Relaxed structures: Im-3m Cr(110) on I4/mcm CuAl2(211)

6 cells of Cr(110) on 2 of CuAl2(211), with [1-10] along [11-3]; the film is strained by +0.1% and −0.6% in the plane and +0.3% along its normal. The learned potential PET-MAD placed the film on the substrate, for up to three pairs of terminations. DFT then relaxed up to 6 Å on each side of the interface, with the rest of the substrate held and the rest of the film rigid, and the same atoms of each slab alone.

The interface (Al40Cr72Cu20), relaxed in r2SCAN+rVV10:
132
Lattice="3.5381 7.5546 0 -9.7322 0 0 0 0 35.84" pbc="T T F"
Cu -2.944 7.14 6.737
Cu 1.922 7.14 6.737
Al -4.053 3.017 7.108
Al 0.813 3.017 7.108
Al -8.951 0.107 7.189
Al -4.085 0.107 7.189
Al -6.763 5.007 7.296
Al -1.897 5.007 7.296
Al -6.51 1.858 7.513
Al -1.644 1.858 7.513
Cu -4.327 5.418 7.739
Cu 0.539 5.418 7.739
Cu -5.538 3.693 9.008
Cu -0.672 3.693 9.008
Al -3.153 7.131 9.231
Al 1.713 7.131 9.231
Al -4.322 1.485 9.532
Al 0.544 1.485 9.532
Al -3.124 4.081 9.65
Al 1.742 4.081 9.65
Al -5.64 6.038 9.904
Al -0.774 6.038 9.904
Cu -6.744 1.936 10.136
Cu -1.878 1.936 10.136
Cu -7.948 0.215 11.322
Cu -3.082 0.215 11.322
Al -5.523 3.683 11.536
Al -0.657 3.683 11.536
Al -3.171 5.612 11.829
Al 1.695 5.612 11.829
Al -5.53 0.647 11.935
Al -0.664 0.647 11.935
Al -8.051 2.574 12.229
Al -3.185 2.574 12.229
Cu -5.613 6.045 12.467
Cu -0.747 6.045 12.467
Cu -6.869 4.327 13.65
Cu -2.003 4.327 13.65
Al -7.986 0.269 13.958
Al -3.12 0.269 13.958
Al -5.697 2.133 14.163
Al -0.831 2.133 14.163
Al -4.433 4.803 14.255
Al 0.433 4.803 14.255
Al -2.025 6.713 14.462
Al 2.841 6.713 14.462
Cu -8.17 2.625 14.745
Cu -3.304 2.625 14.745
Cu -4.508 0.859 16.196
Cu 0.358 0.859 16.196
Al -7.288 4.454 16.387
Al -2.422 4.454 16.387
Al -7.013 1.661 16.625
Al -2.147 1.661 16.625
Al -4.789 3.275 16.639
Al 0.077 3.275 16.639
Al -5.11 6.044 16.6
Al -0.244 6.044 16.6
Cu -2.797 6.856 16.745
Cu 2.068 6.856 16.745
Cr -7.846 0.063 18.699
Cr -2.98 0.063 18.699
Cr -5.587 1.31 18.72
Cr -0.721 1.31 18.72
Cr -6.082 3.839 18.715
Cr -1.216 3.839 18.715
Cr -3.833 5.074 18.698
Cr 1.033 5.074 18.698
Cr -8.269 2.589 18.753
Cr -3.403 2.589 18.753
Cr -6.486 6.316 18.829
Cr -1.62 6.316 18.829
Cr -9.162 0.689 20.804
Cr -4.296 0.689 20.804
Cr -6.951 1.942 20.794
Cr -2.085 1.942 20.794
Cr -4.742 3.204 20.798
Cr 0.124 3.204 20.798
Cr -7.401 4.453 20.814
Cr -2.535 4.453 20.814
Cr -5.177 5.715 20.806
Cr -0.311 5.715 20.806
Cr -2.977 6.98 20.798
Cr 1.889 6.98 20.798
Cr -7.843 0.055 22.882
Cr -2.977 0.055 22.882
Cr -5.633 1.315 22.881
Cr -0.767 1.315 22.881
Cr -8.287 2.572 22.885
Cr -3.421 2.572 22.885
Cr -6.074 3.831 22.883
Cr -1.207 3.831 22.883
Cr -3.862 5.091 22.885
Cr 1.004 5.091 22.885
Cr -6.517 6.351 22.884
Cr -1.651 6.351 22.884
Cr -9.171 0.685 24.969
Cr -4.305 0.685 24.969
Cr -6.96 1.944 24.969
Cr -2.093 1.944 24.969
Cr -4.748 3.203 24.969
Cr 0.118 3.203 24.969
Cr -7.402 4.462 24.969
Cr -2.536 4.462 24.969
Cr -5.191 5.721 24.969
Cr -0.325 5.721 24.969
Cr -2.979 6.98 24.969
Cr 1.887 6.98 24.969
Cr -7.844 0.055 27.061
Cr -2.978 0.055 27.061
Cr -5.632 1.314 27.061
Cr -0.766 1.314 27.061
Cr -8.287 2.574 27.061
Cr -3.421 2.574 27.061
Cr -6.075 3.833 27.061
Cr -1.209 3.833 27.061
Cr -3.863 5.092 27.061
Cr 1.003 5.092 27.061
Cr -6.518 6.351 27.061
Cr -1.652 6.351 27.061
Cr -9.171 0.685 29.153
Cr -4.305 0.685 29.153
Cr -6.96 1.944 29.153
Cr -2.093 1.944 29.153
Cr -4.748 3.203 29.153
Cr 0.118 3.203 29.153
Cr -7.402 4.462 29.153
Cr -2.536 4.462 29.153
Cr -5.191 5.721 29.153
Cr -0.325 5.721 29.153
Cr -2.979 6.98 29.153
Cr 1.887 6.98 29.153

The strained slab of Im-3m Cr(110) alone (Cr72), relaxed in r2SCAN+rVV10:
72
Lattice="3.5381 7.5546 0 -9.7322 0 0 0 0 24" pbc="T T F"
Cr -7.86 0.061 6.77
Cr -2.994 0.061 6.77
Cr -5.649 1.32 6.77
Cr -0.783 1.32 6.77
Cr -8.303 2.58 6.77
Cr -3.437 2.58 6.77
Cr -6.091 3.839 6.77
Cr -1.225 3.839 6.77
Cr -3.88 5.098 6.77
Cr 0.987 5.098 6.77
Cr -6.534 6.357 6.77
Cr -1.668 6.357 6.77
Cr -9.187 0.691 8.862
Cr -4.321 0.691 8.862
Cr -6.976 1.95 8.862
Cr -2.11 1.95 8.862
Cr -4.764 3.209 8.862
Cr 0.102 3.209 8.862
Cr -7.418 4.468 8.862
Cr -2.552 4.468 8.862
Cr -5.207 5.727 8.862
Cr -0.341 5.727 8.862
Cr -2.995 6.986 8.862
Cr 1.871 6.986 8.862
Cr -7.86 0.061 10.954
Cr -2.994 0.061 10.954
Cr -5.649 1.32 10.954
Cr -0.783 1.32 10.954
Cr -8.303 2.58 10.954
Cr -3.437 2.58 10.954
Cr -6.091 3.839 10.954
Cr -1.225 3.839 10.954
Cr -3.88 5.098 10.954
Cr 0.987 5.098 10.954
Cr -6.534 6.357 10.954
Cr -1.668 6.357 10.954
Cr -9.187 0.691 13.046
Cr -4.321 0.691 13.046
Cr -6.976 1.95 13.046
Cr -2.11 1.95 13.046
Cr -4.764 3.209 13.046
Cr 0.102 3.209 13.046
Cr -7.418 4.468 13.046
Cr -2.552 4.468 13.046
Cr -5.207 5.727 13.046
Cr -0.341 5.727 13.046
Cr -2.995 6.986 13.046
Cr 1.871 6.986 13.046
Cr -7.86 0.061 15.138
Cr -2.994 0.061 15.138
Cr -5.649 1.32 15.138
Cr -0.783 1.32 15.138
Cr -8.303 2.58 15.138
Cr -3.437 2.58 15.138
Cr -6.091 3.839 15.138
Cr -1.225 3.839 15.138
Cr -3.88 5.098 15.138
Cr 0.987 5.098 15.138
Cr -6.534 6.357 15.138
Cr -1.668 6.357 15.138
Cr -9.187 0.691 17.23
Cr -4.321 0.691 17.23
Cr -6.976 1.95 17.23
Cr -2.11 1.95 17.23
Cr -4.764 3.209 17.23
Cr 0.102 3.209 17.23
Cr -7.418 4.468 17.23
Cr -2.552 4.468 17.23
Cr -5.207 5.727 17.23
Cr -0.341 5.727 17.23
Cr -2.995 6.986 17.23
Cr 1.871 6.986 17.23
